Relaxed structures: P63/mmc Hf2S(0001) on Pnma Cr3C(010)

9 cells of Hf2S(0001) on 4 of Cr3C(010), with [2-1-10] along [102]; the film is strained by +2.7% and +2.2% in the plane and −1.8% along its normal. The learned potential PET-MAD placed the film on the substrate, for up to three pairs of terminations. DFT then relaxed up to 6 Å on each side of the interface, with the rest of the substrate held and the rest of the film rigid, and the same atoms of each slab alone.

The interface (32 C, 96 Cr, 36 Hf and 18 S atoms), relaxed in r2SCAN+rVV10:
182
Lattice="8.9398 5.187 0 -8.9398 5.187 0 0 0 38.4" pbc="T T F"
Cr -1.589 2.507 7.571
Cr 2.881 2.507 7.571
C -4.283 3.287 7.595
C 0.187 3.287 7.595
C 4.657 3.287 7.595
Cr -5.119 5.1 7.567
Cr -0.649 5.1 7.567
Cr 3.821 5.1 7.567
Cr 8.29 5.1 7.567
C -6.895 5.879 7.596
C -2.425 5.879 7.596
C 2.044 5.879 7.596
C 6.514 5.879 7.596
Cr -1.589 7.694 7.571
Cr 2.881 7.694 7.571
C 0.187 8.474 7.595
Cr 0.685 1.655 8.585
Cr -2.922 4.248 8.584
Cr 1.547 4.248 8.584
Cr 6.017 4.248 8.584
Cr -3.785 6.842 8.585
Cr 0.685 6.842 8.585
Cr 5.155 6.843 8.585
Cr 1.547 9.435 8.584
Cr -1.522 0.909 9.463
Cr -5.18 3.505 9.466
Cr -0.711 3.505 9.466
Cr 3.759 3.505 9.466
Cr -5.992 6.096 9.463
Cr -1.522 6.096 9.463
Cr 2.948 6.096 9.463
Cr -0.711 8.692 9.466
C -0.291 1.926 10.7
Cr -2.942 2.753 10.662
Cr 1.527 2.753 10.662
C -6.411 4.521 10.702
C -1.941 4.521 10.702
C 2.529 4.521 10.702
C 6.999 4.521 10.702
Cr -8.232 5.345 10.664
Cr -3.762 5.345 10.664
Cr 0.708 5.345 10.664
Cr 5.178 5.345 10.664
C -4.761 7.113 10.7
C -0.291 7.113 10.7
C 4.179 7.113 10.7
Cr -2.942 7.94 10.662
Cr 1.528 7.94 10.662
Cr -1.521 0.904 11.969
Cr -5.184 3.497 11.969
Cr -0.714 3.497 11.969
Cr 3.756 3.497 11.969
Cr -5.991 6.091 11.969
Cr -1.521 6.091 11.969
Cr 2.949 6.091 11.969
Cr -0.714 8.684 11.969
Cr 0.714 1.69 12.695
Cr -2.949 4.283 12.695
Cr 1.521 4.283 12.695
Cr 5.991 4.283 12.695
Cr -3.756 6.877 12.695
Cr 0.714 6.877 12.695
Cr 5.184 6.877 12.695
Cr 1.521 9.47 12.695
Cr -1.546 2.464 13.972
Cr 2.924 2.464 13.972
C -4.152 3.247 13.972
C 0.318 3.247 13.972
C 4.788 3.247 13.972
Cr -5.159 5.058 13.972
Cr -0.689 5.058 13.972
Cr 3.781 5.058 13.972
Cr 8.251 5.058 13.972
C -7.023 5.841 13.972
C -2.553 5.841 13.972
C 1.917 5.841 13.972
C 6.387 5.841 13.972
Cr -1.546 7.651 13.972
Cr 2.924 7.651 13.972
C 0.318 8.434 13.972
Cr 0.705 1.676 15.205
Cr -2.977 4.288 15.236
Cr 1.523 4.274 15.212
Cr 6.026 4.26 15.204
Cr -3.768 6.864 15.231
Cr 5.178 6.869 15.215
Cr 1.533 9.459 15.248
Cr 0.723 6.892 15.258
Cr -1.524 0.915 15.984
Cr -5.217 3.508 16.026
Cr -0.739 3.513 15.982
Cr 3.78 3.535 15.997
Cr -5.977 6.111 16.008
Cr -1.547 6.107 15.998
Cr 2.922 6.127 15.99
Cr -0.67 8.691 16.02
C -0.285 1.941 17.163
Cr 1.558 2.736 17.187
C -2.03 4.512 17.166
C 2.534 4.537 17.204
Cr -8.219 5.346 17.221
Cr 0.701 5.341 17.223
Cr 5.169 5.324 17.185
C -4.726 7.174 17.211
Cr -2.87 7.947 17.2
Cr -3.027 2.726 17.267
C 7.109 4.567 17.271
Cr -3.856 5.311 17.288
C -0.346 7.119 17.301
C 4.051 7.134 17.298
C -6.303 4.58 17.352
Cr 1.601 7.932 17.416
Cr -0.628 3.604 18.39
Cr -1.683 1.06 18.529
Cr -1.691 6.016 18.538
Cr -6.015 6.274 18.542
Cr 3.861 3.638 18.551
Cr 2.801 6.076 18.567
Cr -0.497 8.686 18.628
Cr -5.146 3.474 18.666
Cr 1.663 3.823 19.12
Cr 4.977 6.229 19.112
Cr 0.387 1.558 19.173
Cr -2.912 3.916 19.151
Cr 6.398 4.003 19.169
Cr 0.455 6.354 19.189
Cr -3.792 6.962 19.193
Cr -7.334 4.742 19.34
Hf 2.004 8.195 21.002
Hf 2.152 1.933 21.117
Hf -0.79 3.471 21.081
Hf -4.292 5.172 21.108
Hf 7.864 5.279 21.08
Hf -1.35 7.143 21.087
Hf 4.835 3.675 21.232
Hf 2.077 5.229 21.222
Hf 5.162 7.281 21.328
Hf -7.881 5.221 23.444
Hf -2.027 5.204 23.507
Hf 0.91 6.95 23.513
Hf -1.906 1.805 23.602
Hf -5.011 3.541 23.598
Hf 1.051 3.515 23.593
Hf 3.992 5.329 23.611
Hf -4.911 7 23.567
Hf -1.987 8.757 23.589
S 0.034 8.733 25.242
S 0.06 1.771 25.261
S -2.971 3.532 25.271
S 3.018 3.536 25.282
S -0.009 5.25 25.256
S -5.967 5.278 25.264
S 5.98 5.27 25.296
S -2.946 6.977 25.267
S 2.944 6.999 25.275
Hf -1.976 1.803 26.984
Hf -4.956 3.532 26.984
Hf 1.004 3.532 26.984
Hf -7.936 5.261 26.984
Hf -1.976 5.261 26.984
Hf 3.984 5.261 26.984
Hf -4.956 6.99 26.984
Hf 1.004 6.99 26.984
Hf -1.976 8.719 26.984
Hf 1.993 1.799 29.376
Hf -0.986 3.528 29.376
Hf 4.973 3.528 29.376
Hf -3.966 5.257 29.376
Hf 1.994 5.257 29.376
Hf 7.953 5.257 29.376
Hf -0.987 6.986 29.376
Hf 4.973 6.986 29.376
Hf 1.993 8.715 29.376
S 0 1.8 30.865
S -2.98 3.529 30.865
S 2.98 3.529 30.865
S -5.96 5.258 30.865
S 0 5.258 30.865
S 5.96 5.258 30.865
S -2.98 6.987 30.865
S 2.98 6.987 30.865
S 0 8.716 30.865

The strained slab of P63/mmc Hf2S(0001) alone (36 Hf and 18 S atoms), relaxed in r2SCAN+rVV10:
54
Lattice="8.9398 5.187 0 -8.9398 5.187 0 0 0 23.04" pbc="T T F"
Hf 1.971 1.821 6.68
Hf -1.009 3.55 6.68
Hf 4.951 3.549 6.68
Hf -3.989 5.279 6.68
Hf 1.971 5.279 6.68
Hf 7.931 5.279 6.68
Hf -1.009 7.008 6.68
Hf 4.951 7.007 6.68
Hf 1.971 8.736 6.68
Hf -2.009 1.82 8.98
Hf -4.989 3.549 8.98
Hf 0.971 3.549 8.98
Hf -7.969 5.278 8.98
Hf -2.009 5.278 8.98
Hf 3.951 5.278 8.98
Hf -4.989 7.007 8.98
Hf 0.971 7.007 8.98
Hf -2.009 8.736 8.98
S -0.019 1.821 10.726
S -2.999 3.55 10.726
S 2.961 3.55 10.726
S -5.979 5.279 10.726
S -0.019 5.279 10.726
S 5.941 5.279 10.726
S -2.999 7.008 10.726
S 2.961 7.008 10.726
S -0.019 8.737 10.726
Hf -2.008 1.821 12.452
Hf -4.988 3.55 12.452
Hf 0.972 3.55 12.452
Hf -7.968 5.279 12.452
Hf -2.008 5.279 12.452
Hf 3.952 5.279 12.452
Hf -4.988 7.008 12.452
Hf 0.972 7.008 12.452
Hf -2.008 8.737 12.452
Hf 1.961 1.818 14.843
Hf -1.019 3.547 14.843
Hf 4.941 3.547 14.843
Hf -3.998 5.276 14.843
Hf 1.961 5.276 14.843
Hf 7.921 5.276 14.843
Hf -1.019 7.005 14.843
Hf 4.941 7.005 14.843
Hf 1.961 8.734 14.843
S -0.032 1.819 16.333
S -3.012 3.548 16.333
S 2.948 3.548 16.333
S -5.992 5.277 16.333
S -0.032 5.277 16.333
S 5.928 5.277 16.333
S -3.012 7.006 16.333
S 2.948 7.006 16.333
S -0.032 8.735 16.333

The interface (32 C, 96 Cr, 36 Hf and 18 S atoms), relaxed in r2SCAN+rVV10:
182
Lattice="8.9398 5.187 0 -8.9398 5.187 0 0 0 38.4" pbc="T T F"
Cr -5.431 3.298 7.618
Cr -0.961 3.299 7.618
Cr 3.509 3.298 7.618
Cr -5.717 5.885 7.609
Cr -1.247 5.885 7.609
Cr 3.223 5.885 7.609
Cr 7.693 5.885 7.609
Cr -0.961 8.486 7.618
Cr 0.787 1.71 8.156
Cr -3.014 4.321 8.153
Cr 1.456 4.321 8.153
Cr 5.925 4.321 8.153
Cr -3.683 6.897 8.156
Cr 0.787 6.897 8.156
Cr 5.257 6.897 8.156
Cr 1.455 9.508 8.153
Cr -1.551 2.415 9.41
Cr 2.919 2.415 9.41
Cr -5.154 5.006 9.415
Cr -0.684 5.006 9.415
Cr 3.786 5.006 9.415
Cr 8.256 5.006 9.415
Cr -1.551 7.602 9.41
Cr 2.919 7.602 9.41
C -4.113 3.216 9.452
C 0.357 3.216 9.452
C 4.827 3.216 9.452
C -7.052 5.81 9.461
C -2.582 5.81 9.461
C 1.888 5.81 9.461
C 6.358 5.81 9.461
C 0.357 8.403 9.452
Cr 0.662 1.644 10.687
Cr -2.897 4.236 10.69
Cr 1.573 4.236 10.69
Cr 6.042 4.236 10.69
Cr -3.808 6.831 10.687
Cr 0.662 6.831 10.687
Cr 5.132 6.831 10.687
Cr 1.573 9.423 10.69
Cr -1.561 0.917 11.479
Cr -5.142 3.509 11.481
Cr -0.672 3.509 11.481
Cr 3.798 3.51 11.481
Cr -6.031 6.104 11.479
Cr -1.561 6.104 11.479
Cr 2.909 6.104 11.479
Cr -0.672 8.697 11.481
C -0.318 1.94 12.715
Cr -2.924 2.723 12.715
Cr 1.546 2.723 12.715
C -6.387 4.533 12.715
C -1.917 4.533 12.715
C 2.553 4.533 12.715
C 7.023 4.533 12.715
Cr -8.251 5.316 12.715
Cr -3.781 5.316 12.715
Cr 0.689 5.316 12.715
Cr 5.159 5.316 12.715
C -4.788 7.127 12.715
C -0.318 7.127 12.715
C 4.152 7.127 12.715
Cr -2.924 7.91 12.715
Cr 1.546 7.91 12.715
Cr -1.521 0.904 13.992
Cr -5.184 3.497 13.992
Cr -0.714 3.497 13.992
Cr 3.756 3.497 13.992
Cr -5.991 6.091 13.992
Cr -1.521 6.091 13.992
Cr 2.949 6.091 13.992
Cr -0.714 8.684 13.992
Cr 0.718 1.676 14.742
Cr -7.405 4.299 14.707
Cr -2.979 4.276 14.729
Cr 1.515 4.265 14.702
Cr 6.01 4.274 14.688
Cr 5.151 6.845 14.697
Cr -3.758 6.855 14.713
Cr 0.702 6.861 14.695
C -4.26 3.228 15.948
C 4.773 3.256 15.883
C 6.45 5.817 15.948
Cr -1.537 2.421 15.985
C 0.293 3.209 15.992
Cr -0.696 5.029 15.989
Cr 8.26 5.016 16.049
C -2.553 5.838 15.996
C 1.85 5.795 16.042
C -7.004 5.875 16.006
Cr 2.845 7.606 15.976
C 0.358 8.437 15.961
Cr 2.95 2.482 16.084
Cr 3.725 4.979 16.118
Cr -1.518 7.657 16.08
Cr -5.172 5.03 16.151
Cr 5.141 6.752 17.077
Cr -2.985 4.189 17.218
Cr 1.477 4.189 17.241
Cr 5.957 4.243 17.197
Cr -7.334 4.301 17.245
Cr 0.626 6.903 17.235
Cr -3.813 6.955 17.234
Cr 0.627 1.633 17.31
Cr -0.824 3.458 18.026
Cr -1.653 5.983 17.967
Cr -5.212 3.171 18.121
Cr 2.806 6.104 18.111
Cr 7.339 6.111 18.101
Cr -6.113 6.57 18.125
Cr -0.551 9.098 18.387
Cr 3.734 3.585 18.641
Cr -4.271 5.183 18.877
C 2.09 4.559 19.042
C -6.24 4.685 19.012
C -0.403 7.223 18.969
Cr -2.482 7.74 18.997
C 6.608 4.547 19.136
C -0.343 1.867 19.217
C -2.128 4.5 19.236
Cr 0.339 5.401 19.242
Cr 5.021 5.703 19.156
Cr 1.62 7.856 19.164
Cr -3.184 2.854 19.293
Cr -8.044 5.34 19.399
Cr 1.272 2.884 19.474
C -4.339 7.154 19.476
C 3.642 7.129 19.786
Hf 7.747 5.57 20.91
Hf -0.775 3.573 21.027
Hf 2.534 5.52 20.993
Hf -6.022 6.868 21.021
Hf -6.042 3.723 21.099
Hf 5.313 3.674 21.14
Hf -3.094 5.641 21.093
Hf -0.366 7.501 21.188
Hf 5.256 7.1 21.533
Hf 1.55 3.65 23.402
Hf -7.567 5.382 23.368
Hf -1.367 5.489 23.538
Hf 1.632 7.211 23.538
Hf -1.544 8.946 23.544
Hf -1.481 1.999 23.62
Hf -4.4 3.841 23.619
Hf 4.44 5.367 23.644
Hf -4.44 7.131 23.584
S 0.553 1.975 25.205
S 0.591 5.428 25.21
S 0.526 8.92 25.218
S 3.464 3.675 25.266
S -2.419 3.752 25.279
S 6.484 5.447 25.292
S -5.497 5.457 25.252
S -2.442 7.169 25.261
S 3.533 7.194 25.283
Hf -1.46 1.99 26.966
Hf -4.44 3.719 26.966
Hf 1.52 3.719 26.966
Hf -7.42 5.448 26.966
Hf -1.46 5.448 26.966
Hf 4.5 5.448 26.966
Hf -4.44 7.177 26.966
Hf 1.52 7.177 26.966
Hf -1.46 8.906 26.966
Hf 2.509 1.986 29.358
Hf -0.471 3.715 29.358
Hf 5.489 3.715 29.358
Hf -3.451 5.444 29.358
Hf 2.509 5.444 29.358
Hf 8.469 5.444 29.358
Hf -0.471 7.173 29.358
Hf 5.489 7.173 29.358
Hf 2.509 8.902 29.358
S 0.516 1.987 30.847
S -2.464 3.716 30.847
S 3.496 3.716 30.847
S -5.444 5.445 30.847
S 0.516 5.445 30.847
S 6.476 5.445 30.847
S -2.464 7.174 30.847
S 3.496 7.174 30.847
S 0.516 8.903 30.847

The interface (32 C, 96 Cr, 36 Hf and 18 S atoms), relaxed in r2SCAN+rVV10:
182
Lattice="8.9398 5.187 0 -8.9398 5.187 0 0 0 38.4" pbc="T T F"
Cr 0.607 1.56 7.503
Cr -2.843 4.159 7.501
Cr 1.627 4.159 7.501
Cr 6.097 4.159 7.501
Cr -3.863 6.747 7.503
Cr 0.607 6.747 7.503
Cr 5.077 6.747 7.503
Cr 1.627 9.346 7.501
Cr -1.541 2.429 8.406
Cr 2.929 2.429 8.406
Cr -5.166 5.018 8.406
Cr -0.696 5.018 8.406
Cr 3.774 5.018 8.406
Cr 8.244 5.018 8.406
Cr -1.541 7.616 8.406
Cr 2.929 7.616 8.406
C -4.238 3.258 8.514
C 0.232 3.258 8.514
C 4.702 3.258 8.514
C -6.934 5.852 8.516
C -2.464 5.852 8.516
C 2.006 5.852 8.516
C 6.476 5.852 8.516
C 0.232 8.445 8.514
Cr 0.675 1.634 9.718
Cr -2.915 4.229 9.722
Cr 1.555 4.229 9.722
Cr 6.025 4.229 9.722
Cr -3.795 6.821 9.718
Cr 0.675 6.821 9.718
Cr 5.145 6.821 9.718
Cr 1.555 9.416 9.722
Cr -1.563 0.919 10.488
Cr -5.141 3.512 10.488
Cr -0.671 3.512 10.488
Cr 3.799 3.512 10.488
Cr -6.033 6.106 10.488
Cr -1.563 6.106 10.488
Cr 2.907 6.106 10.488
Cr -0.671 8.699 10.488
C -0.319 1.942 11.747
C -6.383 4.535 11.749
C -1.913 4.535 11.749
C 2.557 4.535 11.749
C 7.026 4.535 11.749
C -4.789 7.129 11.747
C -0.319 7.129 11.747
C 4.151 7.129 11.747
Cr -2.924 2.751 11.773
Cr 1.546 2.751 11.773
Cr -8.252 5.345 11.772
Cr -3.782 5.345 11.772
Cr 0.688 5.345 11.772
Cr 5.158 5.345 11.772
Cr -2.924 7.938 11.773
Cr 1.546 7.938 11.773
Cr -1.521 0.904 13.037
Cr -5.184 3.497 13.037
Cr -0.714 3.497 13.037
Cr 3.756 3.497 13.037
Cr -5.991 6.091 13.037
Cr -1.521 6.091 13.037
Cr 2.949 6.091 13.037
Cr -0.714 8.684 13.037
Cr 0.714 1.69 13.763
Cr -2.949 4.283 13.763
Cr 1.521 4.283 13.763
Cr 5.991 4.283 13.763
Cr -3.756 6.877 13.763
Cr 0.714 6.877 13.763
Cr 5.184 6.877 13.763
Cr 1.521 9.47 13.763
Cr 2.943 2.447 15.045
Cr -1.556 2.456 15.009
C 4.807 3.238 15.027
C -4.156 3.266 15.043
C 0.312 3.253 15.033
Cr 3.786 5.045 15.038
Cr 8.231 5.035 15.043
Cr -5.137 5.063 15.05
C -7.02 5.832 15.026
C -2.571 5.837 15.046
C 6.377 5.825 15.023
C 1.934 5.858 15.046
Cr 2.919 7.663 15.042
C 0.304 8.426 15.033
Cr -0.697 5.061 15.051
Cr -1.561 7.646 15.065
Cr 0.695 1.675 16.281
Cr -2.937 4.277 16.347
Cr 1.534 4.296 16.283
Cr 0.714 6.879 16.336
Cr 5.185 6.89 16.258
Cr 1.489 9.462 16.319
Cr 5.97 4.277 16.355
Cr -3.723 6.882 16.364
Cr -0.763 3.507 16.989
Cr 3.805 3.503 17.005
Cr -5.982 6.086 17
Cr 7.33 6.095 16.998
Cr -5.174 3.48 17.095
Cr -1.514 6.123 17.095
Cr 2.98 6.169 17.087
Cr -0.682 8.734 17.068
C -0.28 1.891 18.091
C -6.532 4.49 18.116
C 2.586 4.523 18.139
C 6.853 4.572 18.232
C -4.736 7.085 18.244
Cr 1.497 2.829 18.32
C -1.981 4.447 18.343
C -0.122 7.117 18.266
Cr -3.1 2.77 18.445
Cr 0.78 5.321 18.365
Cr -3.723 5.367 18.461
Cr 5.007 5.491 18.462
Cr 1.701 7.86 18.51
Cr -8.208 5.465 18.601
C 3.877 7.268 18.662
Cr -3.053 8.042 18.664
Cr -1.823 1.213 19.298
Cr -0.441 3.43 19.387
Cr -6.221 6.08 19.364
Cr -1.502 6.149 19.374
Cr -0.731 8.701 19.389
Cr 3.503 3.36 19.488
Cr -5.226 3.981 19.608
Cr 3.011 5.714 19.677
Hf 0.88 6.05 21.069
Hf -4.29 6.258 21.106
Hf 4.704 7.298 21.051
Hf 1.513 2.537 21.248
Hf -2.065 4.167 21.16
Hf 5.101 4.367 21.155
Hf 1.473 9.371 21.192
Hf -1.133 0.658 21.527
Hf -1.537 7.664 21.535
Hf -5.299 4.18 23.435
Hf 3.358 5.871 23.416
Hf 3.603 2.525 23.583
Hf 0.375 4.189 23.575
Hf 0.67 0.732 23.718
Hf -2.474 2.395 23.66
Hf -2.461 5.883 23.684
Hf 0.548 7.681 23.687
Hf 6.526 4.211 23.771
S -3.454 4.164 25.336
S 2.501 4.204 25.276
S -6.308 5.908 25.318
S 5.441 5.919 25.347
S 2.582 7.641 25.273
S -0.45 2.462 25.356
S -0.444 5.911 25.363
S -3.437 7.633 25.38
S -0.416 9.384 25.404
Hf 0.544 0.728 27.058
Hf -2.436 2.457 27.058
Hf 3.524 2.457 27.058
Hf -5.416 4.186 27.058
Hf 0.544 4.186 27.058
Hf 6.504 4.186 27.058
Hf -2.436 5.915 27.058
Hf 3.524 5.915 27.058
Hf 0.544 7.644 27.058
Hf 1.533 2.453 29.449
Hf -1.446 4.182 29.449
Hf 4.513 4.182 29.449
Hf -4.426 5.911 29.449
Hf 1.533 5.911 29.449
Hf 7.493 5.911 29.449
Hf -1.446 7.64 29.449
Hf 4.514 7.64 29.449
Hf 1.534 9.369 29.449
S -0.46 2.454 30.939
S -3.44 4.183 30.939
S 2.52 4.183 30.939
S -6.42 5.912 30.939
S -0.46 5.912 30.939
S 5.5 5.912 30.939
S -3.44 7.641 30.939
S 2.52 7.641 30.939
S -0.46 9.37 30.939
